Relaxed structures from a DFT study of O on P's site next to interstitial H in GaP (F-43m)

They can include metastable forms and reference structures, such as a clean host or a free molecule. Learned potentials proposed many of the starting structures, and made any amorphous part.

A periodic cell (Ga256HOP255), relaxed in r2SCAN:
513
Lattice="0 0 -21.8078 0 -21.8078 0 -21.8078 0 0" pbc="T T T"
Ga -2.72 -19.085 -21.802
Ga -8.177 -8.188 -21.802
Ga -2.724 -8.186 -21.806
Ga -21.8 -5.454 -21.806
Ga -10.901 -5.458 -21.802
Ga -5.446 -5.462 -21.797
Ga -8.17 -2.742 -21.788
Ga -2.716 -2.732 -21.797
Ga -21.798 -0.001 -21.802
Ga -5.436 -0.008 -21.788
P -17.704 -20.448 -20.46
P -20.446 -17.722 -20.451
P -14.988 -17.723 -20.455
P -17.719 -14.994 -20.452
P -12.263 -14.998 -20.455
P -6.818 -15 -20.451
P -14.992 -12.267 -20.452
P -9.538 -12.282 -20.46
P -12.264 -9.54 -20.451
P -14.986 -1.36 -20.451
P -12.262 -20.447 -20.448
P -6.811 -20.45 -20.441
P -1.359 -20.449 -20.441
P -9.539 -17.724 -20.448
P -4.094 -17.723 -20.449
P -1.366 -14.998 -20.448
P -20.445 -12.269 -20.448
P -4.09 -12.274 -20.446
P -6.813 -9.55 -20.443
P -17.716 -9.541 -20.448
P -1.361 -9.546 -20.443
P -20.44 -6.817 -20.443
P -14.988 -6.812 -20.448
P -9.537 -6.819 -20.441
P -4.084 -6.823 -20.436
P -17.712 -4.088 -20.446
P -12.263 -4.084 -20.449
P -6.807 -4.101 -20.43
P -1.355 -4.094 -20.436
P -20.436 -1.365 -20.443
P -9.536 -1.367 -20.441
P -4.077 -1.371 -20.43
Ga -16.354 -19.082 -19.089
Ga -10.903 -19.083 -19.083
Ga -5.452 -19.084 -19.079
Ga 0 -19.082 -19.082
Ga -19.086 -16.355 -19.09
Ga -13.629 -16.357 -19.09
Ga -8.179 -16.36 -19.084
Ga -2.732 -16.359 -19.084
Ga -16.358 -13.627 -19.09
Ga -10.904 -13.632 -19.089
Ga -5.456 -13.635 -19.085
Ga -0.004 -13.631 -19.086
Ga -19.083 -10.903 -19.086
Ga -13.631 -10.9 -19.09
Ga -8.18 -10.914 -19.086
Ga -2.728 -10.908 -19.082
Ga -16.355 -8.174 -19.086
Ga -10.904 -8.178 -19.082
Ga -5.453 -8.184 -19.076
Ga 0.001 -8.179 -19.081
Ga -8.177 -5.458 -19.072
Ga -2.724 -5.454 -19.074
Ga -19.078 -5.45 -19.082
Ga -13.627 -5.447 -19.084
Ga -21.802 -2.725 -19.076
Ga -16.351 -2.722 -19.085
Ga -10.902 -2.726 -19.079
Ga -5.448 -2.73 -19.071
Ga -19.072 0.002 -19.086
Ga -13.626 0.001 -19.084
Ga -8.176 -0.002 -19.078
Ga -2.72 -0.001 -19.072
P -20.449 -20.448 -17.723
P -14.993 -20.444 -17.723
P -9.541 -20.445 -17.718
P -4.09 -20.446 -17.714
P -17.724 -17.719 -17.729
P -12.268 -17.718 -17.723
P -6.817 -17.72 -17.718
P -1.369 -17.722 -17.72
P -20.45 -14.994 -17.723
P -14.995 -14.99 -17.731
P -9.542 -14.993 -17.723
P -4.094 -14.997 -17.719
P -17.721 -12.265 -17.724
P -12.266 -12.262 -17.729
P -6.816 -12.271 -17.719
P -1.366 -12.269 -17.719
P -20.445 -9.541 -17.719
P -14.992 -9.536 -17.723
P -9.538 -9.537 -17.722
P -4.089 -9.545 -17.715
P -17.716 -6.812 -17.719
P -12.264 -6.809 -17.72
P -6.813 -6.817 -17.709
P -1.361 -6.817 -17.714
P -20.441 -4.089 -17.715
P -14.989 -4.084 -17.719
P -9.54 -4.088 -17.714
P -4.087 -4.091 -17.707
P -17.714 -1.362 -17.719
P -12.265 -1.361 -17.718
P -6.814 -1.364 -17.713
P -1.361 -1.365 -17.709
Ga -16.353 -21.806 -16.356
Ga -10.905 -21.805 -16.353
Ga -19.092 -19.08 -16.365
Ga -13.634 -19.078 -16.359
Ga -8.181 -19.08 -16.353
Ga -16.365 -16.35 -16.37
Ga -10.908 -16.352 -16.359
Ga -5.455 -16.359 -16.352
Ga -0.008 -16.355 -16.36
Ga -19.088 -13.626 -16.362
Ga -13.636 -13.621 -16.37
Ga -8.18 -13.632 -16.356
Ga -2.732 -13.631 -16.356
Ga -16.36 -10.897 -16.362
Ga -10.906 -10.894 -16.365
Ga -5.456 -10.906 -16.354
Ga -0.004 -10.903 -16.357
Ga -19.083 -8.174 -16.357
Ga -13.631 -8.17 -16.36
Ga -2.728 -8.178 -16.352
Ga -16.355 -5.446 -16.356
Ga 0 -5.45 -16.352
Ga -19.08 -2.722 -16.354
Ga -13.627 -2.723 -16.352
Ga -5.456 -21.806 -16.349
Ga -2.731 -19.082 -16.349
Ga -8.18 -8.173 -16.346
Ga -10.903 -5.447 -16.349
Ga -5.455 -5.449 -16.344
Ga -8.18 -2.722 -16.349
Ga -2.729 -2.723 -16.344
Ga -0.005 0.002 -16.346
P -17.733 -20.445 -15.007
P -12.27 -20.44 -14.994
P -6.82 -20.443 -14.987
P -1.378 -20.448 -14.978
P -20.455 -17.719 -14.998
P -15.006 -17.712 -15.008
P -9.546 -17.715 -14.994
P -4.097 -17.723 -14.984
P -17.727 -14.989 -15.001
P -12.274 -14.98 -15.008
P -6.818 -14.996 -14.99
P -1.371 -14.994 -14.993
P -20.45 -12.265 -14.995
P -14.997 -12.259 -15.001
P -9.541 -12.253 -15.006
P -4.094 -12.269 -14.991
P -17.721 -9.536 -14.995
P -12.266 -9.53 -14.998
P -6.816 -9.54 -14.988
P -1.366 -9.541 -14.99
P -20.445 -6.812 -14.99
P -14.991 -6.807 -14.993
P -9.538 -6.8 -14.978
P -4.09 -6.814 -14.986
P -17.717 -4.084 -14.991
P -12.262 -4.081 -14.984
P -6.818 -4.08 -14.98
P -1.364 -4.088 -14.986
P -20.445 -1.362 -14.988
P -14.989 -1.36 -14.99
P -9.543 -1.358 -14.987
P -4.098 -1.36 -14.98
Ga -16.38 -19.073 -13.654
Ga -13.648 -16.338 -13.654
Ga -10.913 -13.606 -13.653
Ga -19.082 -21.806 -13.627
Ga -13.629 -21.801 -13.626
Ga -8.188 -21.798 -13.62
Ga -2.751 -21.803 -13.603
Ga -10.914 -19.072 -13.631
Ga -5.464 -19.082 -13.615
Ga -0.007 -19.082 -13.627
Ga -19.096 -16.35 -13.639
Ga -8.185 -16.357 -13.625
Ga -2.732 -16.358 -13.626
Ga -16.367 -13.619 -13.641
Ga -5.456 -13.633 -13.627
Ga -0.009 -13.627 -13.632
Ga -19.088 -10.897 -13.633
Ga -13.636 -10.89 -13.639
Ga -8.18 -10.904 -13.627
Ga -2.732 -10.903 -13.628
Ga -16.358 -8.169 -13.632
Ga -10.904 -8.171 -13.627
Ga -5.456 -8.175 -13.624
Ga -0.004 -8.174 -13.628
Ga -19.083 -5.446 -13.628
Ga -13.628 -5.446 -13.626
Ga -8.183 -5.427 -13.603
Ga -2.73 -5.448 -13.623
Ga -16.353 -2.722 -13.627
Ga -10.904 -2.714 -13.615
Ga -5.463 -2.715 -13.61
Ga -0.003 -2.722 -13.624
P -20.449 -20.444 -12.266
P -15.025 -20.437 -12.299
P -9.552 -20.434 -12.262
P -17.734 -17.712 -12.28
P -12.29 -17.696 -12.296
P -6.83 -17.727 -12.251
P -1.373 -17.723 -12.262
P -20.457 -14.99 -12.269
P -15.006 -14.98 -12.28
P -9.549 -14.961 -12.299
P -4.096 -14.998 -12.262
P -17.727 -12.259 -12.271
P -12.274 -12.252 -12.28
P -6.818 -12.27 -12.263
P -1.371 -12.267 -12.265
P -20.45 -9.536 -12.266
P -14.995 -9.529 -12.269
P -9.542 -9.537 -12.266
P -4.094 -9.541 -12.263
P -17.719 -6.807 -12.265
P -12.263 -6.805 -12.262
P -6.819 -6.809 -12.26
P -1.366 -6.812 -12.262
P -20.445 -4.084 -12.263
P -14.988 -4.082 -12.262
P -4.094 -4.084 -12.259
P -17.716 -1.36 -12.263
P -1.369 -1.36 -12.26
P -12.259 -1.348 -12.251
P -4.13 -20.449 -12.225
P -9.537 -4.048 -12.225
P -6.831 -1.347 -12.244
Ga -13.686 -19.051 -10.96
Ga -10.935 -16.3 -10.959
Ga -16.352 -21.801 -10.903
Ga -10.917 -21.77 -10.878
Ga -19.086 -19.078 -10.908
Ga -8.215 -19.07 -10.878
Ga -2.737 -19.086 -10.895
Ga -5.462 -16.361 -10.899
Ga -0.008 -16.357 -10.902
Ga -16.38 -16.338 -10.922
Ga -19.096 -13.621 -10.91
Ga -13.648 -13.606 -10.921
Ga -8.185 -13.634 -10.903
Ga -2.732 -13.633 -10.902
Ga -16.365 -10.89 -10.91
Ga -10.908 -10.9 -10.908
Ga -5.455 -10.908 -10.901
Ga -0.008 -10.9 -10.905
Ga -19.086 -8.17 -10.905
Ga -13.629 -8.17 -10.902
Ga -8.179 -8.176 -10.9
Ga -2.732 -8.175 -10.901
Ga -16.353 -5.446 -10.902
Ga -10.9 -5.441 -10.895
Ga -5.46 -5.443 -10.897
Ga -0.003 -5.446 -10.901
Ga -19.078 -2.723 -10.901
Ga -13.625 -2.716 -10.899
Ga -2.735 -2.718 -10.897
Ga -0.002 0.001 -10.9
Ga -5.517 -21.797 -10.835
Ga -8.189 -2.661 -10.835
P -12.336 -20.39 -9.61
P -15.022 -17.695 -9.564
P -9.596 -17.65 -9.61
P -12.29 -14.964 -9.564
P -17.72 -20.44 -9.544
P -1.367 -20.447 -9.536
P -20.449 -17.718 -9.542
P -4.101 -17.727 -9.533
P -17.734 -14.98 -9.548
P -6.83 -15.009 -9.533
P -1.373 -14.998 -9.536
P -20.455 -12.262 -9.54
P -15.006 -12.252 -9.548
P -9.546 -12.265 -9.544
P -4.097 -12.275 -9.536
P -17.724 -9.53 -9.54
P -12.268 -9.537 -9.542
P -6.817 -9.542 -9.539
P -1.369 -9.54 -9.538
P -20.446 -6.809 -9.538
P -14.988 -6.805 -9.536
P -9.539 -6.811 -9.536
P -4.094 -6.811 -9.537
P -17.71 -4.081 -9.536
P -12.259 -4.077 -9.533
P -6.82 -4.078 -9.527
P -1.367 -4.084 -9.537
P -20.444 -1.361 -9.539
P -4.1 -1.358 -9.527
P -14.977 -1.348 -9.533
P -6.914 -20.441 -9.434
P -9.545 -1.264 -9.434
Ga -11.034 -18.952 -8.307
Ga -19.08 -21.805 -8.179
Ga -13.604 -21.77 -8.19
Ga -16.357 -19.072 -8.188
Ga -5.462 -19.089 -8.17
Ga -0.001 -19.083 -8.177
Ga -19.086 -16.352 -8.181
Ga -8.215 -16.382 -8.19
Ga -2.737 -16.365 -8.174
Ga -13.686 -16.3 -8.209
Ga -16.38 -13.606 -8.187
Ga -10.914 -13.629 -8.188
Ga -5.464 -13.644 -8.178
Ga -0.007 -13.632 -8.178
Ga -19.091 -10.894 -8.18
Ga -13.634 -10.9 -8.181
Ga -8.181 -10.906 -8.179
Ga -2.731 -10.91 -8.177
Ga -16.354 -8.171 -8.178
Ga -10.903 -8.177 -8.177
Ga -5.452 -8.181 -8.176
Ga 0 -8.178 -8.178
Ga -8.176 -5.452 -8.168
Ga -2.72 -5.458 -8.175
Ga -19.076 -5.447 -8.177
Ga -13.621 -5.441 -8.174
Ga -21.805 -2.726 -8.176
Ga -16.342 -2.714 -8.178
Ga -10.896 -2.716 -8.17
Ga -5.434 -2.744 -8.167
Ga -2.726 -0.002 -8.168
Ga -8.209 -21.777 -7.905
H -10.155 -19.835 -7.423
P -12.337 -17.649 -6.87
P -4.093 -20.455 -6.805
P -20.444 -20.445 -6.815
P -14.988 -20.434 -6.826
P -6.914 -17.825 -6.819
P -17.721 -17.715 -6.82
P -1.367 -17.724 -6.813
P -20.449 -14.993 -6.816
P -15.025 -14.961 -6.823
P -9.552 -14.998 -6.826
P -4.13 -15.035 -6.811
P -17.733 -12.253 -6.815
P -12.27 -12.265 -6.82
P -6.82 -12.273 -6.817
P -1.378 -12.282 -6.812
P -20.449 -9.537 -6.812
P -14.993 -9.537 -6.816
P -9.541 -9.542 -6.815
P -4.09 -9.546 -6.813
P -17.704 -6.799 -6.812
P -12.262 -6.811 -6.813
P -6.811 -6.819 -6.81
P -1.359 -6.819 -6.811
P -20.44 -4.088 -6.813
P -9.531 -4.086 -6.805
P -4.075 -4.103 -6.803
P -14.951 -4.048 -6.811
P -17.713 -1.358 -6.817
P -6.765 -1.413 -6.758
P -1.359 -1.367 -6.81
P -12.16 -1.264 -6.819
O -9.008 -20.977 -6.283
Ga -16.347 -21.798 -5.462
Ga -10.631 -21.776 -5.483
Ga -8.209 -19.355 -5.483
Ga -19.08 -19.08 -5.455
Ga -13.604 -19.069 -5.489
Ga -16.352 -16.357 -5.459
Ga -10.917 -16.382 -5.489
Ga -5.517 -16.424 -5.463
Ga -0.002 -16.36 -5.453
Ga -2.751 -13.657 -5.456
Ga -19.082 -13.632 -5.454
Ga -13.629 -13.634 -5.459
Ga -8.188 -13.639 -5.462
Ga -16.353 -10.904 -5.454
Ga -10.905 -10.906 -5.455
Ga -5.456 -10.911 -5.454
Ga -0.005 -10.914 -5.454
Ga -19.072 -8.173 -5.454
Ga -13.626 -8.176 -5.453
Ga -8.176 -8.182 -5.45
Ga -2.72 -8.188 -5.451
Ga -21.798 -5.458 -5.451
Ga -16.329 -5.427 -5.456
Ga -19.075 -2.722 -5.454
Ga -13.562 -2.661 -5.463
Ga -21.804 -0.002 -5.45
Ga -2.726 -19.091 -5.45
Ga -10.895 -5.452 -5.45
Ga -5.436 -5.472 -5.444
Ga -8.142 -2.769 -5.416
Ga -2.706 -2.742 -5.444
Ga -5.409 -0.036 -5.416
P -12.16 -20.44 -4.188
P -9.545 -17.826 -4.188
P -17.713 -20.443 -4.094
P -1.359 -20.449 -4.085
P -20.444 -17.72 -4.09
P -14.977 -17.727 -4.104
P -4.1 -17.733 -4.094
P -17.716 -14.996 -4.092
P -12.259 -15.009 -4.104
P -6.831 -15.016 -4.105
P -1.369 -15 -4.092
P -20.445 -12.271 -4.09
P -14.989 -12.27 -4.092
P -9.543 -12.273 -4.094
P -4.098 -12.28 -4.092
P -1.361 -9.55 -4.087
P -17.714 -9.54 -4.09
P -12.265 -9.542 -4.09
P -6.814 -9.547 -4.088
P -20.436 -6.817 -4.087
P -14.986 -6.809 -4.092
P -9.536 -6.819 -4.085
P -4.077 -6.83 -4.081
P -17.706 -4.08 -4.092
P -12.253 -4.078 -4.094
P -6.788 -4.124 -4.062
P -1.348 -4.101 -4.081
P -20.439 -1.364 -4.088
P -4.054 -1.39 -4.062
P -14.97 -1.347 -4.105
P -6.765 -20.502 -4.039
P -9.484 -1.413 -4.039
Ga -13.562 -21.797 -2.79
Ga -8.189 -16.424 -2.791
Ga -19.075 -21.806 -2.73
Ga -21.805 -19.084 -2.726
Ga -16.342 -19.082 -2.737
Ga -10.896 -19.089 -2.736
Ga -5.434 -19.093 -2.708
Ga -19.078 -16.359 -2.729
Ga -13.625 -16.361 -2.736
Ga -2.735 -16.363 -2.734
Ga -16.353 -13.633 -2.73
Ga -10.904 -13.644 -2.737
Ga -5.463 -13.649 -2.736
Ga -0.003 -13.635 -2.73
Ga -19.08 -10.906 -2.73
Ga -13.627 -10.907 -2.729
Ga -8.18 -10.911 -2.73
Ga -2.729 -10.916 -2.729
Ga -21.802 -8.184 -2.727
Ga -16.35 -8.175 -2.73
Ga -10.902 -8.181 -2.726
Ga -5.448 -8.189 -2.722
Ga -8.17 -5.472 -2.71
Ga -2.716 -5.463 -2.72
Ga -19.07 -5.449 -2.729
Ga -13.623 -5.443 -2.734
Ga -21.797 -2.73 -2.722
Ga -16.336 -2.715 -2.736
Ga -10.893 -2.744 -2.707
Ga -5.433 -2.745 -2.707
Ga -8.142 -0.036 -2.682
Ga -2.706 -0.008 -2.71
P -9.531 -20.455 -1.366
P -20.44 -20.446 -1.364
P -14.951 -20.449 -1.404
P -17.71 -17.723 -1.37
P -12.259 -17.727 -1.375
P -6.82 -17.733 -1.374
P -1.367 -17.723 -1.368
P -20.445 -14.997 -1.367
P -14.988 -14.998 -1.37
P -9.537 -15.035 -1.404
P -4.094 -15 -1.368
P -17.717 -12.269 -1.367
P -12.262 -12.275 -1.37
P -6.818 -12.28 -1.372
P -1.364 -12.274 -1.364
P -4.087 -9.552 -1.361
P -20.441 -9.545 -1.363
P -14.989 -9.541 -1.367
P -9.54 -9.546 -1.364
P -17.712 -6.814 -1.364
P -12.263 -6.811 -1.368
P -6.807 -6.83 -1.351
P -1.355 -6.823 -1.358
P -20.434 -4.091 -1.361
P -14.985 -4.084 -1.368
P -17.706 -1.36 -1.372
P -12.253 -1.358 -1.374
P -1.348 -1.371 -1.351
P -4.075 -20.457 -1.349
P -9.529 -4.103 -1.349
P -4.074 -4.104 -1.348
P -6.788 -1.39 -1.328
Ga -16.329 -21.803 -0.025
Ga -19.076 -19.082 -0.005
Ga -13.621 -19.086 -0.011
Ga -8.176 -19.091 0
Ga -16.353 -16.358 -0.006
Ga -10.9 -16.365 -0.011
Ga -5.46 -16.363 -0.008
Ga -0.003 -16.359 -0.005
Ga -8.183 -13.657 -0.025
Ga -19.083 -13.631 -0.006
Ga -13.628 -13.633 -0.006
Ga -2.73 -13.637 -0.004
Ga -16.355 -10.903 -0.006
Ga -10.903 -10.91 -0.005
Ga -5.455 -10.916 -0.003
Ga 0 -10.908 -0.002
Ga -19.078 -8.178 -0.002
Ga -13.627 -8.175 -0.005
Ga -16.349 -5.448 -0.004
Ga -19.07 -2.723 -0.003
Ga -13.623 -2.718 -0.008
Ga -10.895 -0.002 0
